Relaxed point defects in CuLi7Si4Sr4O16 (P-4)

Each is one defect in a periodic cell, named by the atoms that it adds and removes. Nearby atoms may have rearranged, and its site needn't be the most stable one. Unless it was free, the lattice is the bulk crystal's, which may come from another functional.

O in place of one Cu atom (CuLi14O33Si8Sr8, charge -1), loosely relaxed in r2SCAN:
64
Lattice="0 7.3262 -6.6839 7.3262 0 -6.6839 -7.3262 0 -6.6839" pbc="T T T"
O 0.53 5.563 -17.382
Li -0.022 3.672 -16.686
O -1.834 6.835 -15.991
Si -1.838 5.483 -15.058
Sr 1.832 5.501 -15.038
O 0.532 2.06 -14.081
O -3.151 5.503 -14.083
O -0.492 5.468 -14.093
O 4.178 5.461 -14.128
Li -0.002 3.717 -13.317
Li 3.676 3.668 -13.296
O -1.865 3.2 -12.601
O 1.864 4.18 -12.618
O 1.922 6.845 -12.617
O -5.159 6.867 -12.503
Sr 1.722 1.793 -11.77
Sr -1.873 5.532 -11.743
Si 1.861 5.505 -11.655
Sr 5.565 5.623 -11.718
Si -1.91 1.86 -11.64
Si -5.429 5.53 -11.621
O 0.486 5.526 -10.757
O -0.547 1.831 -10.71
O -3.224 1.864 -10.65
O 4.109 1.871 -10.74
O 3.19 5.52 -10.696
O -4.146 5.467 -10.589
Li 3.6 0.062 -10.106
Li -3.753 3.642 -10.085
Li -3.673 0.016 -10.026
Li 0.008 0.029 -9.98
Li 0.024 3.736 -9.987
Li 3.665 3.676 -10.001
Li 0.002 7.321 -10.038
O -2 4.113 -9.534
O -5.504 3.206 -9.377
O -1.828 6.8 -9.358
O 1.828 0.538 -9.315
O 1.827 3.233 -9.308
O 5.508 4.126 -9.284
Si -1.971 5.402 -8.554
Si -5.5 1.91 -8.369
Sr -1.824 1.88 -8.368
Si 1.854 1.886 -8.381
Sr 5.594 1.712 -8.218
Sr 1.833 5.615 -8.237
O -0.525 4.913 -7.848
O -4.135 1.9 -7.442
O 0.517 1.902 -7.4
O 3.181 1.867 -7.424
O -0.157 6.045 -6.909
Cu 0.007 0.023 -6.777
Li 3.63 0.029 -6.7
Li -3.607 0.077 -6.696
Li 3.673 3.661 -6.708
Li 0.049 3.61 -6.581
O -1.888 0.553 -5.945
O 5.25 0.553 -5.898
O -1.807 3.225 -5.906
O 1.88 4.175 -5.885
Sr 1.825 1.828 -4.988
Si -1.857 1.88 -4.964
O -0.513 1.832 -4.021
O 1.8 0.543 -2.605

O in place of one Cu atom (CuLi14O33Si8Sr8, charge -3), loosely relaxed in r2SCAN:
64
Lattice="0 7.3262 -6.6839 7.3262 0 -6.6839 -7.3262 0 -6.6839" pbc="T T T"
O 0.462 5.576 -17.431
Li -3.589 7.313 -16.66
O -1.826 6.843 -15.957
Si -1.858 5.476 -15.054
Sr 1.922 5.502 -15.014
O 4.292 5.433 -14.141
O -3.188 5.502 -14.096
O -0.494 5.46 -14.09
O 0.575 2.117 -14.049
Cu -0.044 7.308 -13.593
Li 3.641 7.309 -13.366
Li -0.027 3.734 -13.311
Li 3.713 3.717 -13.25
O -1.866 3.196 -12.576
O 1.868 4.184 -12.596
O -5.295 6.845 -12.596
O 1.975 6.828 -12.599
Sr 5.68 5.661 -11.981
Sr 1.728 1.809 -11.732
Sr -1.882 5.55 -11.705
Si -5.49 5.534 -11.649
Si 1.918 5.505 -11.624
Si -1.938 1.918 -11.547
O -0.547 1.846 -10.665
O 4.083 1.853 -10.73
O 3.284 5.495 -10.73
O 0.565 5.551 -10.7
O -4.233 5.512 -10.64
O -3.231 1.957 -10.541
Li -3.742 3.758 -10.065
Li 3.73 3.668 -9.964
Li 7.245 3.651 -9.977
Li -0.052 0.031 -9.929
Li -0.054 7.287 -9.908
Li -0.01 3.81 -9.82
O -2.048 4.28 -9.665
O -1.963 6.797 -9.605
O -5.51 3.234 -9.372
O 1.834 0.505 -9.325
O 1.898 3.179 -9.286
O 5.513 4.094 -9.23
Si -1.649 5.494 -8.483
Si 1.903 1.837 -8.367
Si -5.468 1.946 -8.347
Sr -1.781 2.147 -8.33
Sr 1.584 5.612 -8.15
Sr 5.688 1.466 -8.111
O -0.466 4.292 -7.991
O -0.621 6.594 -7.625
O 3.236 1.808 -7.421
O -4.113 1.957 -7.413
O 0.603 1.776 -7.336
Li -3.625 0.068 -6.765
Li 3.712 3.647 -6.791
Li 0.075 3.437 -6.547
O -1.921 0.559 -5.948
O 1.816 4.159 -5.885
O -1.807 3.214 -5.814
O 5.132 0.586 -5.737
Si -1.868 1.843 -4.923
Sr 1.855 1.778 -4.943
O -0.499 1.795 -4.007
Li -3.687 0.022 -3.414
O 1.849 0.576 -2.574

O in place of one Si atom (Cu2Li14O33Si7Sr8, charge -2), loosely relaxed in r2SCAN:
64
Lattice="0 7.3262 -6.6839 7.3262 0 -6.6839 -7.3262 0 -6.6839" pbc="T T T"
Cu -0.019 7.292 -19.967
O 0.508 5.476 -17.366
Li -0.022 7.262 -16.666
Li 0.016 3.727 -16.628
O -1.878 7.071 -16.389
O -2.319 5.415 -15.386
Sr 1.866 5.502 -14.997
O 0.502 1.906 -14.126
O 4.199 5.483 -14.089
O -3.408 5.397 -13.81
O -0.08 5.494 -13.696
Cu -0.007 7.314 -13.733
Li 0.063 3.714 -13.36
Li -3.68 7.272 -13.375
Li 3.726 7.321 -13.386
Li -3.692 3.621 -13.298
O -1.801 3.145 -12.732
O 1.978 4.087 -12.588
O -5.504 6.816 -12.606
O 2.163 6.837 -12.504
Sr -1.75 5.505 -11.949
Sr 1.812 1.818 -11.683
Si -1.838 1.867 -11.715
Si -5.504 5.452 -11.668
Si 1.886 5.455 -11.674
Sr 5.462 5.526 -11.598
O -3.221 1.938 -10.836
O -0.501 1.912 -10.766
O -4.139 5.478 -10.766
O 0.521 5.497 -10.752
O 4.121 1.889 -10.668
O 3.157 5.388 -10.635
Li -3.644 3.708 -10.094
Li -3.613 7.289 -10.091
Li 3.615 7.281 -10.142
Li -0.03 3.715 -10.026
Li 3.612 3.663 -9.983
Li -0.031 7.274 -10.024
O 1.871 0.504 -9.353
O -5.466 3.185 -9.332
O 1.783 3.168 -9.296
O -1.858 4.13 -9.34
O 5.42 4.135 -9.327
O -1.837 6.834 -9.31
Si -5.484 1.845 -8.388
Sr -1.884 1.765 -8.417
Si 1.835 1.82 -8.38
Si -1.827 5.468 -8.399
Sr 1.891 5.498 -8.374
Sr 5.497 1.852 -8.323
O -0.457 5.405 -7.491
O -4.164 1.804 -7.42
O 0.473 1.827 -7.423
O 3.15 1.826 -7.406
Li -3.617 3.658 -6.668
Li -0.043 3.669 -6.681
O 5.455 0.511 -5.982
O -2.013 0.548 -5.903
O -1.837 3.197 -5.926
O 1.73 4.1 -5.907
Sr 1.76 1.778 -5.016
Si -1.886 1.871 -4.963
O -0.543 1.855 -4.009
O 1.816 0.513 -2.661

O in place of one Si atom (Cu2Li14O33Si7Sr8, charge -4), loosely relaxed in r2SCAN:
64
Lattice="0 7.3262 -6.6839 7.3262 0 -6.6839 -7.3262 0 -6.6839" pbc="T T T"
Cu -0.095 7.31 -19.805
O 0.637 5.565 -17.419
Li -0.021 7.285 -16.699
O -1.886 7.186 -16.405
Sr 1.802 5.511 -15.091
O 0.506 1.988 -14.155
O 4.201 5.508 -14.129
Cu -0.049 7.321 -13.766
O -0.166 5.505 -13.735
Li -3.413 3.674 -13.516
Li 0.017 3.751 -13.383
Li 3.742 7.302 -13.4
Li 3.735 3.718 -13.35
O -3.874 5.451 -13.084
O -1.744 3.17 -12.696
O 1.992 4.135 -12.592
O -5.618 6.986 -12.589
O 2.179 6.847 -12.5
Sr -1.78 5.544 -11.893
Si -5.285 5.486 -11.834
Si -1.828 1.893 -11.681
Sr 1.783 1.883 -11.663
Si 1.919 5.481 -11.657
Sr 5.554 5.566 -11.448
O -3.229 2.009 -10.844
O 4.113 1.8 -10.728
O -0.485 1.996 -10.746
O 0.553 5.508 -10.741
O 3.188 5.412 -10.622
O -4.13 5.528 -10.618
Li -7.155 3.741 -10.169
Li -3.657 3.748 -10.102
Li 3.665 3.631 -10.01
Li -0.02 3.754 -9.995
Li -3.647 7.301 -10.04
Li 0.023 7.272 -10.012
O 5.61 3.91 -9.627
O 1.865 0.535 -9.351
O -5.443 3.17 -9.385
O -1.858 4.152 -9.37
O 1.768 3.173 -9.294
O -1.815 6.853 -9.335
O 4.62 4.167 -8.531
Sr -1.898 1.764 -8.445
Si 1.829 1.832 -8.367
Si -5.479 1.873 -8.39
Sr 5.525 1.888 -8.366
Si -1.814 5.488 -8.427
Sr 2.037 5.462 -8.34
O -0.423 5.404 -7.568
O 0.455 1.835 -7.435
O 3.135 1.795 -7.387
O -4.168 1.878 -7.412
Li -0.097 3.694 -6.682
Li -3.772 0.038 -6.581
O 5.431 0.547 -5.972
O -2.021 0.562 -6.009
O -1.85 3.211 -5.909
O 1.524 4.047 -5.835
Sr 1.805 1.801 -5.07
Si -1.879 1.842 -5.008
O -0.501 1.722 -4.121
Li 3.658 0.007 -3.469
O 1.849 0.502 -2.612

O in place of one Si atom (Cu2Li14O33Si7Sr8, charge -6), loosely relaxed in r2SCAN:
64
Lattice="0 7.3262 -6.6839 7.3262 0 -6.6839 -7.3262 0 -6.6839" pbc="T T T"
O 0.557 5.427 -17.27
Sr 1.704 5.183 -14.948
O -3.159 6.497 -14.77
O 0.368 3.005 -14.728
O 4.136 5.405 -14.112
O -3.311 5.371 -13.788
O -0.187 5.594 -13.566
Li 3.748 7.277 -13.424
Li -3.601 3.505 -13.164
Li -0.119 3.785 -13.173
O -1.808 3.071 -12.635
O 2.003 4.112 -12.484
O 2.22 6.787 -12.463
O -5.452 6.776 -12.44
Sr 1.9 1.803 -11.75
Sr -1.749 5.618 -11.784
Sr 5.574 5.488 -11.65
Si -1.751 1.61 -11.573
Si -5.465 5.394 -11.574
Si 1.953 5.46 -11.566
O -3.202 1.977 -10.892
O -0.27 2.045 -10.917
O -4.082 5.397 -10.706
O 0.581 5.484 -10.652
O 4.009 1.693 -10.57
O 3.233 5.37 -10.547
O -1.706 0.171 -10.3
O 5.534 3.512 -10.244
Li 0.112 0.006 -10.087
Li -3.551 3.606 -10.11
Li 3.677 3.599 -10.013
Li 0.016 3.654 -9.989
Li -3.652 7.222 -9.99
Li 3.73 7.166 -9.985
Li -7.259 3.49 -9.926
Li 0.045 7.302 -9.879
O -5.246 3.06 -9.602
O 1.847 0.444 -9.27
O -1.808 4.019 -9.26
O -1.858 6.712 -9.298
O 1.837 3.171 -9.247
Si 1.848 1.804 -8.364
Si -5.713 1.85 -8.431
Sr 5.563 1.913 -8.268
Si -1.835 5.379 -8.35
Sr 1.905 5.585 -8.284
Sr -2.074 1.567 -8.246
O 0.458 1.849 -7.45
O 3.144 1.802 -7.375
O -4.381 1.963 -7.378
O -0.503 5.322 -7.397
Cu -7.123 0.274 -7.084
Cu 0.007 0.058 -6.969
Li -3.635 3.639 -6.673
Li -0.073 3.577 -6.693
Li -3.764 0.032 -6.561
O 5.503 0.473 -6.133
O -1.88 3.124 -6.052
O 1.756 4.098 -5.89
O -2.143 0.636 -5.791
Sr 1.861 1.736 -4.976
Si -1.9 2.042 -4.753
O -0.426 1.557 -4.13
O 1.939 0.534 -2.811

Li in place of one O atom (Cu2Li15O31Si8Sr8, charge +1), loosely relaxed in r2SCAN:
64
Lattice="0 7.3262 -6.6839 7.3262 0 -6.6839 -7.3262 0 -6.6839" pbc="T T T"
O 0.508 5.543 -17.469
O -1.916 6.901 -16.194
O -1.446 4.265 -15.693
Sr 1.942 5.583 -15.147
Si -1.732 5.765 -15.004
Li -0.214 3.851 -14.306
O -3.144 5.595 -14.152
O 0.462 1.992 -14.08
O 4.15 5.527 -14.067
Cu -0.155 6.841 -13.676
Cu -0.006 0.045 -13.353
Li 3.647 3.701 -13.371
O -1.82 3.225 -12.731
O 1.685 4.123 -12.658
O -5.423 6.85 -12.681
O 1.742 6.803 -12.704
Li 0.051 3.121 -12.417
Si -1.893 1.892 -11.734
Si -5.482 5.505 -11.727
Si 1.759 5.476 -11.718
Sr 5.505 5.535 -11.718
Sr 2.018 1.765 -11.65
Sr -1.873 5.54 -11.644
O -0.464 1.975 -10.895
O -3.212 1.915 -10.783
O 3.139 5.489 -10.822
O -4.157 5.521 -10.75
O 0.459 5.497 -10.715
O 4.208 2 -10.624
Li 0 0.046 -10.081
Li -7.257 3.712 -10.126
Li -3.695 3.667 -10.045
Li 3.597 3.752 -9.982
Li 0.006 3.711 -9.904
O 1.866 0.556 -9.387
O 1.839 3.227 -9.295
O -5.523 3.257 -9.288
O -1.879 4.148 -9.299
O -1.862 6.826 -9.329
Sr 5.447 1.794 -8.38
Si -5.508 1.903 -8.359
Si 1.826 1.861 -8.379
Si -1.856 5.496 -8.363
Sr 1.83 5.571 -8.366
Sr -1.854 1.83 -8.326
O 0.467 1.84 -7.455
O 3.146 1.827 -7.401
O -4.181 1.878 -7.395
O -0.497 5.462 -7.436
Li -3.661 0.019 -6.729
Li 3.623 0.007 -6.679
Li 0 3.677 -6.715
Li 3.672 3.721 -6.749
O 5.397 0.535 -5.973
O -1.833 3.206 -5.968
O 1.844 4.173 -5.997
O -1.994 0.533 -5.852
Sr 1.763 1.815 -5.096
Si -1.832 1.903 -4.972
O -0.478 1.878 -4.053
Li -3.612 0.031 -3.363
Li 3.609 0.049 -3.414
Li -0.009 0.03 -3.342
O 1.796 0.567 -2.627

Li in place of one O atom (Cu2Li15O31Si8Sr8, charge +3), loosely relaxed in r2SCAN:
64
Lattice="0 7.3262 -6.6839 7.3262 0 -6.6839 -7.3262 0 -6.6839" pbc="T T T"
O 0.449 5.55 -17.533
O -1.746 6.861 -16.036
Sr 1.834 5.681 -15.202
O -0.754 4.46 -15.138
Si -1.748 5.684 -14.97
Li 0.633 3.576 -14.307
O 0.547 1.777 -14.087
O -3.074 5.494 -14.123
O 4.079 5.542 -14.113
O 1.614 6.767 -12.808
O 1.639 4.1 -12.737
O -5.355 6.79 -12.724
O -1.984 3.226 -12.625
Li -0.143 3.374 -12.29
Sr 5.479 5.55 -11.859
Sr 1.89 1.691 -11.759
Si 1.708 5.451 -11.784
Si -1.951 1.87 -11.688
Si -5.498 5.492 -11.735
Sr -1.985 5.517 -11.543
O -0.499 1.979 -10.896
O 3.112 5.498 -10.92
O 0.407 5.435 -10.793
O -3.211 1.839 -10.654
O 4.167 1.987 -10.711
O -4.231 5.512 -10.684
Li 3.309 3.666 -10.265
Li -0.01 0.097 -10.2
Li -7.156 3.74 -10.097
Li 3.676 0.139 -9.989
Li -3.732 3.667 -9.974
Li -0.026 3.716 -9.89
O 1.781 0.592 -9.414
O 1.78 3.247 -9.305
O -1.903 4.199 -9.33
O -1.885 6.889 -9.321
O -5.502 3.198 -9.178
Si -5.429 1.745 -8.397
Sr -1.836 1.916 -8.388
Si 1.796 1.884 -8.394
Si -1.91 5.537 -8.383
Sr 1.798 5.535 -8.362
Sr 5.489 1.905 -8.317
O 3.138 1.823 -7.45
O -4.114 1.74 -7.434
O 0.465 1.892 -7.419
O -0.553 5.468 -7.434
Cu -0.045 7.304 -6.892
Li 3.631 0.031 -6.769
Li -3.727 3.685 -6.782
Li -3.638 0 -6.735
Li 3.604 3.646 -6.701
Li 0.003 3.671 -6.679
Cu -0.164 0.033 -6.483
O 5.329 0.538 -5.954
O -1.874 3.206 -6.037
O 1.847 4.141 -5.977
O -1.901 0.523 -5.924
Sr 1.846 1.837 -5.058
Si -1.844 1.943 -5.008
O -0.495 1.961 -4.077
Li 3.622 0.004 -3.426
Li -0.048 0.04 -3.342
O 1.834 0.484 -2.737

Li in place of one O atom (Cu2Li15O31Si8Sr8, charge -1), loosely relaxed in r2SCAN:
64
Lattice="0 7.3262 -6.6839 7.3262 0 -6.6839 -7.3262 0 -6.6839" pbc="T T T"
Cu 0.009 7.273 -19.975
O 0.484 5.483 -17.463
Li -0.024 7.325 -16.7
O -1.808 6.75 -16.003
Sr 1.826 5.547 -15.161
Si -1.671 5.396 -14.977
O 0.496 1.834 -14.156
O 4.14 5.516 -14.158
O -3.092 5.459 -14.05
Li -3.698 7.32 -13.463
Li -0.105 3.329 -13.382
Li -3.616 3.667 -13.37
Li 0.212 5.355 -13.139
O 1.782 4.354 -12.734
O -1.823 3.193 -12.605
O -5.417 6.854 -12.627
O 2.665 6.914 -12.033
Si -1.835 1.854 -11.654
Sr 1.876 1.888 -11.682
Si -5.488 5.493 -11.698
Sr -1.898 5.613 -11.68
Sr 5.385 5.516 -11.592
Si 2.008 5.513 -11.541
O 0.55 5.501 -10.755
O -0.481 1.845 -10.732
O -3.164 1.862 -10.707
O -4.172 5.506 -10.714
O 4.131 1.861 -10.622
O 3.185 5.123 -10.494
Li 3.552 7.301 -10.231
Li 0.037 7.313 -10.1
Li 3.641 0.041 -10.038
Li -3.669 3.64 -10.05
Li 7.298 3.649 -10.014
Li -0.012 3.671 -9.993
Li 3.699 3.537 -9.836
O 1.824 0.532 -9.378
O -5.505 3.157 -9.39
O 1.812 3.164 -9.383
O -1.861 4.139 -9.357
O -1.831 6.815 -9.366
O 5.501 4.076 -9.33
Si -5.481 1.84 -8.415
Sr -1.872 1.763 -8.367
Sr 5.5 1.779 -8.391
Si 1.801 1.862 -8.404
Si -1.845 5.476 -8.41
Sr 1.881 5.446 -8.334
O 0.449 2.083 -7.492
O -0.499 5.426 -7.47
O 3.146 1.842 -7.447
O -4.185 1.916 -7.421
Cu -0.016 0.141 -6.78
Li 3.759 0.03 -6.713
Li -3.659 3.729 -6.742
Li -0.064 3.723 -6.651
O 5.486 0.533 -5.954
O 1.867 4.177 -5.982
O -2.143 0.586 -5.926
O -1.901 3.229 -5.915
Sr 1.785 1.798 -5.082
Si -1.918 1.883 -4.972
O -0.536 1.825 -4.08
O 1.864 0.468 -2.619

Li in place of one O atom (Cu2Li15O31Si8Sr8, charge -3), loosely relaxed in r2SCAN:
64
Lattice="0 7.3262 -6.6839 7.3262 0 -6.6839 -7.3262 0 -6.6839" pbc="T T T"
O 0.49 5.532 -17.507
Li -0.082 3.83 -16.637
Li -0.109 7.217 -16.63
O -2.084 6.839 -16.324
Si -1.806 5.503 -15.314
Sr 1.807 5.533 -15.078
O 4.132 5.437 -14.166
O -3.109 5.465 -14.209
O 0.568 1.771 -14.073
Li -0.234 5.347 -13.769
Li -3.635 7.251 -13.466
Li -3.618 3.73 -13.362
Li 0.191 3.311 -13.101
O -5.337 6.797 -12.668
O -1.823 3.218 -12.587
O 2.015 3.99 -12.456
O 2.53 6.898 -12.296
Sr 5.198 5.538 -11.769
Si -1.861 1.857 -11.672
Si -5.457 5.484 -11.701
Si 1.728 5.515 -11.706
Sr -1.762 5.583 -11.651
Sr 1.883 1.705 -11.623
O -0.496 1.821 -10.75
O -3.199 1.903 -10.742
O -4.151 5.488 -10.699
O 4.126 1.871 -10.582
O 2.983 5.36 -10.551
O 0.456 5.509 -10.556
Li 3.443 7.246 -10.331
Li 3.516 3.663 -10.11
Li 3.718 0.035 -9.974
Li -3.654 3.653 -10.031
Li 0.014 3.661 -10.021
O 5.29 4.198 -9.681
O 1.777 3.157 -9.358
O 1.886 0.533 -9.308
O -5.456 3.168 -9.349
O -1.832 4.122 -9.346
O -1.844 6.839 -9.284
Sr -1.823 1.685 -8.386
Si -5.456 1.83 -8.408
Si 1.847 1.879 -8.362
Sr 5.568 2.075 -8.358
Si -1.845 5.455 -8.398
Sr 1.862 5.481 -8.412
O -4.118 1.804 -7.473
O 3.209 1.92 -7.447
O 0.532 2.033 -7.384
O -0.524 5.4 -7.413
Cu -0.025 0.05 -6.825
Li 3.77 0.111 -6.806
Cu -0.016 7.256 -6.843
Li -3.682 3.583 -6.711
Li -0.04 3.705 -6.608
O 5.45 0.571 -6.004
O 1.879 4.148 -5.956
O -1.882 3.163 -5.943
O -2.144 0.533 -5.811
Sr 1.768 1.794 -5.043
Si -1.921 1.875 -4.926
O -0.544 1.859 -4.023
Li -0.008 0.018 -3.312
O 1.804 0.518 -2.689

Li in place of one O atom (Cu2Li15O31Si8Sr8, charge +2, atomic moments summing to 0.7 μB), loosely relaxed in r2SCAN:
64
Lattice="0 7.3262 -6.6839 7.3262 0 -6.6839 -7.3262 0 -6.6839" pbc="T T T"
O 0.465 5.558 -17.533
O -1.834 6.826 -16.128
O -0.964 4.334 -15.35
Sr 1.843 5.626 -15.182
Si -1.629 5.755 -14.898
Li 0.38 3.563 -14.246
O 0.532 1.735 -14.135
O -3.054 5.533 -14.117
O 4.1 5.555 -14.093
Cu -0.231 7.188 -13.46
Li -3.657 3.689 -13.39
O 1.637 4.117 -12.789
O 1.664 6.792 -12.758
O -5.35 6.803 -12.714
O -1.876 3.259 -12.633
Li -0.106 3.639 -11.99
Sr 1.863 1.715 -11.783
Si 1.724 5.449 -11.801
Sr 5.491 5.551 -11.788
Si -1.894 1.898 -11.704
Si -5.491 5.496 -11.734
Sr -2.013 5.575 -11.586
O 0.381 5.345 -10.854
O 3.099 5.451 -10.904
O -0.485 2.001 -10.835
O -3.199 1.871 -10.72
O 4.158 1.997 -10.698
O -4.225 5.508 -10.683
Li 3.364 3.669 -10.186
Li -0.021 0.068 -10.145
Li -7.195 3.732 -10.099
Li 3.662 0.133 -9.992
Li -3.726 3.661 -10.01
Li -0.034 3.727 -9.751
O 1.807 0.581 -9.403
O 1.788 3.248 -9.272
O -1.92 4.183 -9.314
O -1.877 6.874 -9.325
O -5.524 3.203 -9.21
Si -5.446 1.763 -8.421
Sr -1.858 1.87 -8.399
Si 1.803 1.87 -8.381
Si -1.902 5.527 -8.378
Sr 5.483 1.91 -8.34
Sr 1.874 5.556 -8.346
O -4.129 1.765 -7.453
O -0.524 5.445 -7.458
O 3.143 1.825 -7.431
O 0.455 1.854 -7.427
Cu -0.05 7.279 -6.887
Li -3.7 3.685 -6.778
Li -3.619 0.007 -6.744
Li 3.641 0.033 -6.734
Li -0.004 3.674 -6.687
O 5.392 0.549 -5.952
O -1.862 3.221 -6.014
O 1.859 4.15 -5.986
O -1.922 0.543 -5.89
Sr 1.806 1.818 -5.082
Si -1.847 1.941 -4.999
O -0.503 1.939 -4.062
Li 3.662 0.003 -3.439
Li -0.05 0.05 -3.347
O 1.855 0.49 -2.761

Li in place of one O atom (Cu2Li15O31Si8Sr8, charge -2, atomic moments summing to 0.4 μB), loosely relaxed in r2SCAN:
64
Lattice="0 7.3262 -6.6839 7.3262 0 -6.6839 -7.3262 0 -6.6839" pbc="T T T"
O 0.473 5.501 -17.515
Li -0.088 3.743 -16.678
Li -0.078 7.274 -16.731
O -2 6.807 -16.203
Sr 1.795 5.523 -15.198
Si -1.729 5.487 -15.147
O 4.112 5.475 -14.17
O 0.54 1.754 -14.125
O -3.093 5.496 -14.122
Li 0.077 5.169 -13.546
Li -3.667 7.297 -13.45
Li -3.618 3.723 -13.386
Li 3.62 3.705 -13.422
Cu 0.035 7.292 -13.328
Li -0.012 3.18 -13.183
O 1.596 4.304 -12.771
O -1.827 3.229 -12.602
O -5.364 6.874 -12.612
O 2.719 6.954 -12.087
Si -1.853 1.866 -11.674
Sr 1.88 1.864 -11.657
Si -5.48 5.5 -11.725
Sr 5.232 5.54 -11.687
Sr -1.822 5.615 -11.666
Si 1.764 5.635 -11.687
O -0.473 1.847 -10.78
O -3.167 1.899 -10.718
O 2.997 5.077 -10.684
O -4.17 5.477 -10.722
O 4.117 1.852 -10.647
O 0.48 5.503 -10.59
Li 3.516 7.294 -10.305
Li 3.661 0.036 -10.018
Li -3.65 3.639 -10.042
Li -0.013 3.68 -10
Li 3.601 3.571 -9.937
O 5.351 4.172 -9.504
O 1.831 0.522 -9.356
O -5.48 3.149 -9.382
O 1.742 3.138 -9.323
O -1.851 4.126 -9.343
O -1.869 6.835 -9.325
Sr -1.825 1.696 -8.355
Si -5.457 1.83 -8.415
Si 1.801 1.833 -8.362
Sr 5.533 1.933 -8.395
Si -1.862 5.468 -8.407
Sr 1.889 5.46 -8.434
O 3.18 1.87 -7.465
O -4.156 1.897 -7.423
O 0.486 1.948 -7.379
O -0.524 5.416 -7.447
Li 3.773 0.082 -6.777
Cu 0.007 7.235 -6.819
Li -0.047 3.71 -6.638
O 5.472 0.577 -6.002
O 1.864 4.193 -6.023
O -2.075 0.577 -5.91
O -1.904 3.213 -5.944
Sr 1.776 1.804 -5.057
Si -1.907 1.895 -4.968
O -0.556 1.889 -4.031
Li 0.014 0.019 -3.391
O 1.873 0.488 -2.657

Li in place of one Si atom (Cu2Li15O32Si7Sr8, charge -3), loosely relaxed in r2SCAN:
64
Lattice="0 7.3262 -6.6839 7.3262 0 -6.6839 -7.3262 0 -6.6839" pbc="T T T"
Cu -0.067 7.269 -19.837
O 0.541 5.506 -17.335
Li -0.019 3.664 -16.686
Li -0.064 7.318 -16.659
O -1.871 7.06 -16.218
Li -1.864 5.487 -15.048
Sr 1.811 5.5 -15.014
O 0.505 1.935 -14.12
O 4.172 5.476 -14.124
O -3.384 5.472 -13.853
O -0.27 5.48 -13.873
Cu -0.058 7.316 -13.74
Li -3.644 3.701 -13.37
Li 0.007 3.724 -13.378
Li -3.676 7.269 -13.411
Li 3.756 7.29 -13.382
O -1.814 3.153 -12.72
O 1.956 4.13 -12.591
O -5.54 6.835 -12.603
O 2.148 6.821 -12.516
Sr -1.816 5.53 -11.937
Sr 1.821 1.84 -11.695
Si -1.84 1.879 -11.697
Si -5.499 5.47 -11.663
Si 1.905 5.468 -11.637
Sr 5.49 5.478 -11.405
O -3.217 1.95 -10.812
O -0.489 1.953 -10.767
O -4.133 5.496 -10.763
O 0.509 5.502 -10.772
O 4.115 1.793 -10.73
O 3.153 5.406 -10.579
Li -3.655 3.715 -10.09
Li -3.627 7.297 -10.063
Li -0.026 3.734 -10.025
Li -0.021 7.266 -10.034
Li 3.677 7.306 -10.043
Li 3.734 3.653 -9.941
O 5.538 3.932 -9.5
O -5.467 3.182 -9.355
O -1.864 4.142 -9.367
O 1.866 0.511 -9.349
O 1.801 3.173 -9.295
O -1.835 6.835 -9.315
Sr -1.891 1.78 -8.418
Si 1.846 1.827 -8.376
Si -5.489 1.861 -8.385
Sr 5.521 1.891 -8.378
Si -1.835 5.469 -8.408
Sr 1.909 5.504 -8.315
O -0.472 5.384 -7.502
O 0.489 1.834 -7.417
O 3.164 1.824 -7.407
O -4.173 1.854 -7.412
Li -3.604 3.689 -6.662
Li -0.062 3.676 -6.661
O -1.995 0.55 -5.999
O 5.45 0.503 -5.932
O -1.834 3.19 -5.93
O 1.711 4.116 -5.897
Si -1.872 1.838 -5
Sr 1.798 1.781 -5.035
O -0.495 1.709 -4.112
O 1.824 0.512 -2.634

Sr in place of one O atom (Cu2Li14O31Si8Sr9, charge +2), loosely relaxed in r2SCAN:
64
Lattice="0 7.3262 -6.6839 7.3262 0 -6.6839 -7.3262 0 -6.6839" pbc="T T T"
O 0.542 5.526 -17.446
Li -0.025 3.735 -16.727
O -1.713 6.97 -16.381
Si -1.979 5.687 -15.409
Sr 1.788 5.525 -15.006
O 0.469 1.853 -14.167
O -0.777 5.519 -14.179
O 4.136 5.43 -13.996
Cu -0.121 7.297 -13.656
Li -0.07 3.726 -13.395
Li 3.648 3.691 -13.288
Li 3.672 7.266 -13.344
Sr -3.17 5.007 -13.07
O -1.822 3.155 -12.688
O -5.227 6.684 -12.73
O 1.807 6.797 -12.666
O 1.706 4.148 -12.641
Sr 5.57 5.488 -11.78
Si -1.787 1.83 -11.68
Sr 1.77 1.824 -11.727
Si 1.878 5.477 -11.701
Si -5.445 5.453 -11.638
Sr -1.431 5.91 -11.155
O -3.239 1.937 -10.89
O 3.269 5.484 -10.862
O -0.486 1.926 -10.721
O 4.054 1.877 -10.74
O -4.063 5.507 -10.72
O 0.681 5.511 -10.569
Li 0.062 0.046 -10.115
Li 3.658 3.704 -10.103
Li 3.58 0.062 -9.991
Li 0.076 3.632 -9.956
Li -3.685 3.696 -10.014
O 5.505 4.221 -9.507
O 1.799 0.503 -9.383
O -5.577 3.238 -9.374
O 1.867 3.182 -9.255
O -1.788 4.208 -9.277
O -1.847 6.888 -9.075
Sr 1.852 5.533 -8.463
Si 1.83 1.799 -8.379
Si -5.482 1.933 -8.403
Sr -1.853 1.855 -8.405
Sr 5.398 1.945 -8.383
Si -1.853 5.47 -8.233
O 3.142 1.672 -7.409
O 0.473 1.827 -7.423
O -4.18 2.027 -7.426
O -0.46 5.429 -7.335
Li -3.784 0.352 -6.788
Li 0.029 3.611 -6.698
O 5.466 0.512 -5.952
Li 3.551 2.651 -5.973
O -1.773 3.096 -5.968
O -2.101 0.429 -5.942
O 1.971 4.038 -5.847
Si -1.943 1.793 -5.004
Sr 1.553 1.659 -4.938
O -0.641 1.628 -4.003
Li 3.702 0.03 -3.481
Li 0.051 0.235 -2.859
O 1.93 0.574 -2.64
Cu -0.03 0.022 -0.233
